Relaxed structures: amorphous Zr32Ge5Te63 oxide

A learned potential made each cell by melting and quenching, and DFT then relaxed it at 0 K.

A cell of the glass, with its volume free (Ge2O68Te21Zr11), relaxed in r2SCAN+rVV10:
102
Lattice="11.7919 0 0 0 11.7919 0 0 0 11.7919" pbc="T T T"
O 4.813 5.016 0.078
O 9.643 6.373 0.144
O 1.737 7.471 0.118
O 11.082 9.283 0.311
Te 4.875 6.907 0.36
O 11.225 2.304 0.471
O 3.777 2.604 0.481
Zr 9.002 10.371 0.464
O 7.287 11.519 0.549
Zr 11.431 7.291 0.586
O 0.262 5.11 0.787
Te 0.905 3.374 0.941
O 0.96 11.428 1.026
O 8.305 1.997 1.124
O 8.47 8.683 1.236
Te 9.209 3.64 1.34
O 7.644 4.663 1.299
Zr 7.928 6.778 1.421
Te 4.798 3.695 1.611
O 10.048 11.087 2.145
O 5.936 6.764 2.152
O 3.751 5.085 2.411
O 0.238 7.414 2.559
Te 11.778 10.542 2.563
O 0.488 3.272 2.758
O 3.992 2.594 3.29
O 8.645 6.541 3.308
O 0.359 0.4 3.418
O 9.654 2.981 3.612
Te 1.402 6.32 3.55
O 2.928 7.464 3.712
Zr 4.842 6.258 3.857
Te 3.009 1.334 4.228
Zr 11.482 2.102 4.199
O 6.49 5.282 4.416
O 1.644 9.708 4.531
O 7.955 10.011 4.477
O 10.848 10.066 4.616
O 9.515 0.779 4.651
O 5.244 8.051 4.734
O 1.642 2.403 4.996
Te 8.185 5.834 5.03
O 4.856 10.658 5.081
Ge 9.323 10.849 5.054
O 3.646 5.256 5.219
O 0.608 6.694 5.198
Zr 3.437 9.034 5.299
Te 8.697 2.427 5.387
O 4.137 1.389 5.763
O 7.77 7.462 5.801
Zr 6.667 9.181 5.828
Ge 0.481 10.159 5.756
O 10.464 2.925 5.962
O 0.397 0.085 6.257
O 6.808 11.326 6.527
O 2.773 10.721 6.598
O 2.875 7.753 6.727
O 9.545 10.853 6.817
Te 4.508 11.492 6.806
Te 3.539 4.367 6.854
O 7.153 4.802 6.897
O 0.256 8.948 6.99
O 8.366 1.552 7.101
O 4.952 9.268 7.081
Zr 0.907 7.034 7.176
O 1.868 5.072 7.336
O 7.652 9.355 7.805
Te 11.563 3.685 7.879
O 4.428 5.643 7.895
Te 8.121 11.569 7.884
O 11.216 5.649 7.951
O 2.251 1.583 8.123
Te 0.937 0.25 8.18
O 11.173 1.361 8.347
O 6.218 7.132 8.381
Zr 4.159 7.957 8.476
Te 6.639 5.253 8.602
O 9.836 3.516 8.673
O 1.973 7.475 8.974
O 8.419 5.848 9.164
O 4.691 2.697 9.267
O 3.567 9.864 9.346
Te 7.615 8.455 9.499
O 0.135 3.735 9.846
O 5.809 9.068 9.839
O 6.045 0.02 9.905
Zr 10.1 5.289 10.018
Te 3.179 2.218 10.136
O 8.514 1.328 10.225
Zr 10.516 1.965 10.302
O 3.958 6.942 10.339
O 8.472 9.951 10.32
O 0.762 0.884 10.378
O 11.7 6.646 10.369
Te 1.924 6.305 10.458
O 3.433 0.393 10.607
Te 4.725 10.635 10.631
O 9.427 3.715 11.149
Te 0.414 10.874 11.1
O 10.45 11.601 11.081
Te 7.064 1.325 11.393
O 6.621 7.026 11.473

A cell of the glass, with its volume free (GeO68Te22Zr11), relaxed in r2SCAN+rVV10:
102
Lattice="11.5031 0 0 0 11.5031 0 0 0 11.5031" pbc="T T T"
O 1.805 0.349 0.047
O 10.826 2.869 0.229
O 3.219 5.549 0.279
O 6.519 5.978 0.305
O 8.977 5.038 0.414
O 0.637 5.271 0.497
O 2.473 2.913 0.667
Te 7.062 9.496 0.981
O 10.059 0.326 1.233
Zr 4.798 6.608 1.331
O 3.505 8.247 1.316
O 4.685 4.211 1.396
O 0.974 8.335 1.407
O 6.664 11.274 1.512
O 4.551 1.045 1.584
Zr 10.424 4.383 1.572
Te 10.671 9.041 1.555
Zr 2.527 1.097 1.846
Zr 2.265 4.592 1.947
O 6.045 8.265 1.952
Te 6.45 3.978 2.061
O 10.145 7.275 2.125
O 2.334 10.578 2.151
O 8.468 9.221 2.358
O 9.755 2.732 2.68
Te 2.346 8.813 2.695
O 0.688 1.352 2.865
O 0.459 4.819 2.918
O 6.072 5.608 2.944
O 3.248 6.078 2.879
Te 10.362 0.93 2.988
O 11.032 9.921 3.181
O 2.647 3.024 3.252
Te 8.383 7.306 3.294
Zr 5.645 0.618 3.402
O 6.064 2.706 3.364
O 9.413 5.24 3.425
O 5.458 10.194 3.813
O 7.682 0.272 3.928
O 3.448 0.754 3.965
O 0.72 7.749 4.142
Zr 11.323 6.026 4.428
O 9.657 7.565 4.675
Te 5.137 8.587 4.754
Te 2.422 2.039 4.875
O 7.126 8.151 4.855
Te 8.668 4.055 5.02
Te 3.582 5.349 5.184
O 1.753 4.859 5.326
Zr 11.154 9.171 5.32
O 9.726 10.661 5.443
O 7.656 5.59 5.481
O 5.88 1.161 5.584
O 3.862 3.019 5.602
Te 8.194 0.231 5.737
O 10.374 4.513 5.69
O 2.897 7.087 5.829
O 1.27 10.154 5.922
O 4.271 9.672 6.023
O 5.474 7.402 6.447
O 11.485 6.946 6.456
Ge 7.206 6.986 6.524
O 7.091 10.408 6.538
O 3.387 0.798 6.908
O 8.544 3.201 6.896
Te 4.973 1.826 7.058
O 4.112 4.979 7.085
Te 1.643 6.689 7.318
Zr 2.824 10.208 7.252
O 8.402 7.86 7.379
O 10.635 9.06 7.395
Te 9.989 3.709 8.032
O 1.907 8.402 7.989
O 6.651 5.996 8.06
O 9.328 5.411 8.304
O 8.781 11.233 8.306
O 5.877 0.547 8.397
Te 4.808 6.224 8.38
Te 6.972 10.481 8.612
Te 10.61 10.622 8.562
Zr 9.897 7.465 8.654
O 4.22 9.558 8.776
O 1.871 11.184 8.938
O 0.081 6.394 9.274
O 9.128 2.938 9.539
O 4.995 4.787 9.579
O 2.176 4.485 9.703
O 10.199 9.309 9.835
Te 1.818 1.264 9.949
O 10.766 0.68 10.104
O 3.746 1.631 10.094
O 8.574 7.171 10.252
O 7.214 11.328 10.398
Te 7.774 5.48 10.504
Te 1.583 6.052 10.538
Te 3.612 9.076 10.518
O 4.789 7.608 10.731
Zr 4.046 3.649 10.927
Te 9.534 1.655 11.115
Zr 5.56 0.734 11.234
O 5.882 2.677 11.194
O 4.789 10.299 11.306

A cell of the glass, with its volume free (Ge2O66Te21Zr10), relaxed in r2SCAN+rVV10:
99
Lattice="11.5545 0 0 0 11.5545 0 0 0 11.5545" pbc="T T T"
O 9.943 10.055 0.044
O 10.479 3.638 0.156
Te 5.923 10.373 0.317
O 11.223 0.751 0.389
O 8.477 1.592 0.369
O 4.126 2.116 0.449
Te 1.173 7.015 0.578
O 6.97 7.316 0.623
Zr 8.888 8.197 0.586
O 9.229 5.979 0.97
Te 0.002 10.17 1.112
O 4.928 9.062 1.178
O 11.226 8.21 1.286
O 7.623 9.768 1.296
O 1.938 0.659 1.526
Te 0.596 2.107 1.468
O 6.426 2.915 1.606
O 0.869 5.448 1.555
Te 5.765 7.177 2.04
Te 4.172 3.397 2.118
O 1.963 9.56 2.218
O 2.247 3.184 2.395
Te 3.117 10.988 2.547
O 8.922 8.027 2.707
O 6.963 5.906 2.95
Zr 8.926 5.948 3.033
O 4.537 1.85 3.167
O 2.529 6.835 3.192
O 6.203 8.391 3.437
Zr 7.837 9.696 3.441
O 6.741 11.443 3.436
Zr 1.589 4.935 3.486
O 0.2 0.787 3.842
O 11.267 6.316 3.796
O 9.653 10.58 3.815
O 9.138 4.156 3.884
O 3.742 4.409 3.923
Te 6.44 1.67 4.001
O 0.229 3.624 4.182
O 2.665 11.115 4.339
Te 3.065 8.03 4.518
Te 10.14 2.72 4.61
Te 11.131 10.992 4.929
O 8.998 6.678 5.034
Te 11.007 7.482 5.211
O 6.034 4.032 5.403
O 5.525 1.107 5.506
O 2.007 5.306 5.487
O 4.166 6.905 5.537
O 1.405 8.046 5.473
O 7.867 9.139 5.538
Te 2.654 1.492 5.616
O 8.039 2.231 5.593
Zr 4.185 4.851 5.95
Te 7.487 7.389 6.052
O 10.175 0.354 6.269
O 10.343 3.192 6.445
O 1.077 1.398 6.608
O 3.598 2.953 6.638
Te 7.44 3.691 6.642
O 11.16 6.266 6.657
O 3.399 0.306 6.87
Te 1.011 4.777 7.084
Zr 5.12 1.148 7.547
O 8.658 7.218 7.534
O 5.664 5.412 7.551
Zr 10.944 1.633 7.822
O 2.826 5.383 7.791
O 6.506 2.638 7.854
O 6.118 8.094 7.911
O 6.044 11.005 8.049
O 11.126 8.785 8.64
O 0.638 5.815 8.729
O 0.467 3.114 8.838
Te 7.299 9.861 8.799
Zr 10.201 6.968 8.9
Te 6.028 6.534 9.015
O 9.467 1.832 9.132
Te 1.021 9.851 9.125
O 11.26 11.462 9.159
Ge 2.577 6.439 9.257
O 2.114 8.124 9.276
O 4.405 1.612 9.398
O 9.796 5.066 9.647
O 4.322 6.709 9.714
O 7.904 11.166 10.049
O 8.923 7.755 10.191
O 6.184 9.26 10.283
Zr 0.397 4.333 10.402
Zr 9.658 0.503 10.572
Te 3.188 1.082 10.714
O 2.209 5.491 10.73
O 11.391 6.543 10.898
O 7.541 4.167 11.003
O 1.075 9.832 11.077
O 3.985 10.985 11.149
Ge 9.186 4.728 11.278
Te 6.87 2.408 11.442
O 1.379 2.831 11.477

A cell of the glass, with its volume free (Ge2O68Te21Zr11), relaxed in r2SCAN+rVV10:
102
Lattice="11.6309 0 0 0 11.6309 0 0 0 11.6309" pbc="T T T"
Zr 0.273 0.374 0.137
O 8.74 1.868 0.083
O 9.079 6.869 0.253
Zr 2.208 8.398 0.313
Zr 5.7 10.249 0.398
O 11.267 8.753 0.623
O 4.269 0.123 0.737
Zr 11.13 6.625 0.768
O 6.598 8.061 0.784
O 1.698 10.502 0.85
O 7.481 11.332 0.818
Te 5.554 3.767 1.064
O 3.945 9.212 1.427
O 10.629 11.189 1.398
O 1.917 1.354 1.46
O 3.735 3.949 1.597
O 10.757 4.781 1.83
Te 8.12 7.427 1.786
O 1.362 7.138 1.885
Te 2.967 11.425 2.012
O 8.699 9.332 2.168
Te 10.707 9.462 2.292
O 6.402 4.679 2.456
O 10.205 7.375 2.552
O 5.841 10.254 2.673
Zr 2.389 3.012 2.773
O 0.345 2.609 3.127
Zr 7.628 11.277 3.093
O 7.192 1.561 3.172
Te 4.631 8.674 3.235
O 1.497 4.846 3.331
O 3.82 1.601 3.397
O 9.372 2.857 3.438
Te 10.854 4.058 3.553
O 3.585 6.65 3.623
Te 1.739 6.698 3.749
O 2.826 9.231 3.711
O 9.643 11.325 3.753
Ge 7.76 2.761 4.339
Te 5.995 5.098 4.589
O 0.554 10.66 4.597
O 5.869 3.217 4.734
O 7.868 4.645 4.672
Te 10.973 0.421 4.845
O 2.775 3.199 4.884
O 7.282 11.044 5.009
O 6.948 7.748 5.185
O 4.728 9.459 5.218
Te 3.949 1.733 5.357
Te 9.146 6.949 5.483
O 2.75 0.317 5.552
Zr 2.275 9.929 5.664
O 10.945 6.402 5.78
O 8.229 1.991 5.89
O 1.52 8.088 5.908
O 10.133 11.427 6.413
Te 1.422 3.928 6.55
Te 5.717 8.368 6.477
O 9.635 8.508 6.458
O 5.827 5.369 6.555
O 2.274 5.52 6.613
Zr 7.866 11.584 6.786
O 8.582 6.081 7.114
Zr 11.576 7.957 7.124
O 2.759 2.711 7.313
O 6.79 9.645 7.327
O 0.713 9.996 7.329
O 3.433 9.459 7.411
O 6.173 0.637 7.727
O 0.567 1.223 7.69
Te 9.219 3.043 7.679
Ge 7.063 5.411 7.802
O 7.481 3.705 8.108
O 9.023 1.294 8.23
O 8.889 10.538 8.343
O 0.681 3.904 8.424
Zr 11.071 11.178 8.39
O 11.583 6.448 8.488
O 3.486 0.601 8.562
Te 2.674 8.237 8.618
Te 5.074 11.136 8.786
Te 1.941 1.679 8.929
O 4.191 7.205 8.881
O 10.743 9.012 9.007
Te 8.845 8.819 9.149
O 6.706 6.391 9.159
O 9.758 3.477 9.489
Te 1.051 5.489 9.636
O 1.033 0.076 9.854
O 2.607 9.326 10.128
O 5.772 0.101 10.41
O 5.446 9.105 10.435
O 10.279 11.619 10.44
Zr 5.374 7.086 10.657
Te 8.355 0.205 10.75
O 8.435 9.659 10.772
O 11.355 4.999 10.922
O 0.909 7.137 10.899
Te 9.89 3.403 11.378
O 11.442 2.36 11.541
O 5.699 5.148 11.483
O 3.604 7.082 11.529

A cell of the glass, with its volume free (GeO66Te21Zr11), relaxed in r2SCAN+rVV10:
99
Lattice="11.4982 0 0 0 11.4982 0 0 0 11.4982" pbc="T T T"
O 5.738 8.78 0.209
Te 9.656 2.546 0.328
Te 1.655 2.337 0.466
O 8.474 4.385 0.514
O 11.236 3.498 0.783
Te 1.591 8.323 0.795
O 2.172 10.083 0.835
O 3.115 1.099 1.036
O 6.879 2.153 1.166
O 5.288 5.854 1.276
O 3.369 7.9 1.295
Zr 4.285 9.906 1.255
Zr 6.689 4.266 1.511
O 9.469 7.614 1.516
O 5.31 0.297 2.028
O 4.655 3.51 2.02
Te 3.669 5.14 2
Te 7.666 7.648 2.011
O 1.881 3.102 2.209
O 8.744 0.393 2.507
O 0.847 7.802 2.47
O 11.346 1.285 2.687
O 7.615 5.84 2.817
O 10.689 9.985 2.785
Te 3.727 1.098 2.874
O 5.591 9.104 2.896
Zr 7.099 1.295 3.115
O 3.284 10.723 3.076
O 9.797 3.866 3.166
Ge 10.269 0.077 3.329
O 7.174 3.476 3.293
Zr 10.494 8.106 3.289
Zr 0.187 3.186 3.353
O 8.208 8.467 3.642
O 4.075 5.719 3.765
O 1.076 4.941 4.124
Te 8.599 4.787 4.251
O 9.943 6.269 4.275
O 5.37 1.248 4.374
O 7.165 10.953 4.542
Te 6.263 9.359 4.639
O 8.372 1.858 4.7
O 4.002 3.242 4.982
Te 2.704 9.689 4.956
O 10.48 11.495 5.146
O 0.342 2.422 5.159
O 10.956 8.724 5.259
O 4.532 10.021 5.409
O 2.141 11.393 5.467
Te 0.592 5.988 5.582
Zr 4.27 5.14 5.677
O 6.265 5.469 5.873
Te 4.668 1.852 6.084
Zr 0.66 1.016 6.418
O 2.409 5.89 6.374
Te 8.098 1.421 6.463
Te 9.996 9.76 6.457
O 6.438 2.392 6.595
O 11.263 4.691 6.606
O 2.434 8.956 6.715
O 8.896 2.986 7.029
O 4.664 6.921 7.109
O 2.289 1.918 7.374
O 4.326 3.716 7.369
Te 6.558 6.713 7.378
O 11.399 10.627 7.38
O 10.034 8.234 7.808
O 6.437 10.966 7.877
Zr 2.805 7.439 7.986
O 11.118 1.654 8.115
Zr 10.381 3.746 8.198
O 9.129 5.294 8.584
O 0.923 6.997 8.601
Te 3.048 3.133 8.652
O 6.368 5.415 8.707
O 6.253 8.1 9.048
O 9.041 11.033 8.96
Te 3.404 10.722 9.206
O 4.263 1.823 9.291
O 0.521 4.257 9.331
O 3.011 5.817 9.344
Zr 11.1 11.465 9.45
O 3.16 8.841 9.496
Te 7.23 10.777 9.498
Te 9.831 8.154 9.729
O 1.689 11.368 9.65
O 9.311 3.134 10.003
Zr 7.894 4.784 10.025
O 6.995 1.158 10.084
Te 1.187 5.825 10.1
O 11.082 9.473 10.191
O 10.685 6.663 10.443
Te 5.533 7.258 10.613
O 6.124 3.696 10.789
O 4.393 10.872 10.811
O 10.679 1.083 10.977
Te 5.554 1.91 11.139
O 7.243 6.509 11.081
O 2.72 3.676 11.239

A cell of the glass, with its volume free (Ge2O66Te21Zr10), relaxed in r2SCAN+rVV10:
99
Lattice="11.4321 0 0 0 11.4321 0 0 0 11.4321" pbc="T T T"
O 3.239 2.814 0.185
Te 5.167 2.452 0.293
O 0.978 3.923 0.321
O 5.777 5.989 0.258
Te 1.492 1.87 0.416
O 10.813 7.524 0.488
Te 6.928 10.638 0.479
O 5.122 0.658 0.561
O 8.071 1.125 0.816
O 5.654 9.228 0.809
Zr 10.703 9.607 0.839
Zr 0.426 5.769 1.029
O 8.515 9.594 0.974
O 2.476 6.181 1.072
O 1.088 10.204 1.81
O 4.393 7.497 1.981
Te 9.23 1.594 2.23
Te 8.601 7.018 2.294
O 10.025 11.069 2.346
O 8.05 3.277 2.447
O 6.769 10.807 2.381
O 10.276 5.771 2.77
Zr 5.455 9.05 2.848
O 9.798 8.41 2.91
O 1.21 5.272 3.027
O 1.372 7.779 2.979
O 4.141 10.697 2.979
O 4.354 4.862 3.08
Zr 3.067 6.374 3.083
O 7.322 8.279 3.108
O 4.871 2.146 3.173
Zr 8.529 10.151 3.384
Te 1.662 9.554 3.478
O 2.437 1.287 3.613
O 7.762 5.905 3.678
O 8.487 0.912 3.828
Ge 7.812 4.166 3.906
Te 4.133 0.659 4.204
Ge 4.761 3.633 4.193
Te -0.001 6.16 4.362
O 4.077 8.007 4.389
O 0.126 9.989 4.477
O 6.47 10.114 4.688
O 6.363 3.817 4.868
Te 0.909 0.89 4.988
O 8.938 3.835 5.23
O 2.67 6.113 5.296
O 0.324 4.63 5.423
O 8.961 9.875 5.469
O 3.758 3.46 5.613
O 9.748 6.76 5.614
O 2.358 11.187 5.632
O 6.927 7.735 6.123
Te 3.877 7.444 6.209
O 1.506 2.168 6.272
O 11.11 0.182 6.461
Te 8.674 2.404 6.518
Zr 1.99 4.3 6.502
Te 6.744 9.597 6.461
Te 10.471 9.771 6.608
O 4.828 9.395 6.687
Te 8.382 6.458 6.845
O 10.437 2.665 6.881
O 2.457 8.542 6.901
O 4.467 0.782 7.607
Zr 3.116 10.617 7.635
O 2.327 5.872 7.923
O 9.333 10.514 7.948
Te 4.97 2.548 7.96
O 7.969 3.289 8.004
O 8.889 7.854 7.962
Zr 0.418 1.728 8.127
O 0.88 3.813 8.206
O 1.54 0.034 8.283
O 3.311 3.314 8.3
O 0.039 7.661 8.385
O 9.457 5.483 8.695
Te 1.766 7.407 8.97
O 10.148 1.266 9.059
O 3.526 9.902 9.498
O 5.31 7.515 9.701
O 5.424 2.28 9.805
Te 9.426 11.138 9.845
Te 9.277 3.999 9.904
Zr 2.036 4.278 9.857
Te 6.612 6.112 9.912
Zr 9.989 7.211 9.93
O 1.211 2.234 10.037
O 0.991 6.084 10.219
O 10.024 9.285 10.205
O 3.716 5.333 10.3
O 8.01 7.191 10.513
O 7.601 4.314 10.662
O 1.205 9.178 10.801
O 2.444 0.355 11.115
O 10.093 5.287 11.137
O 10.758 11.416 11.224
Te 4.098 6.949 11.326
Te 2.832 9.953 11.269
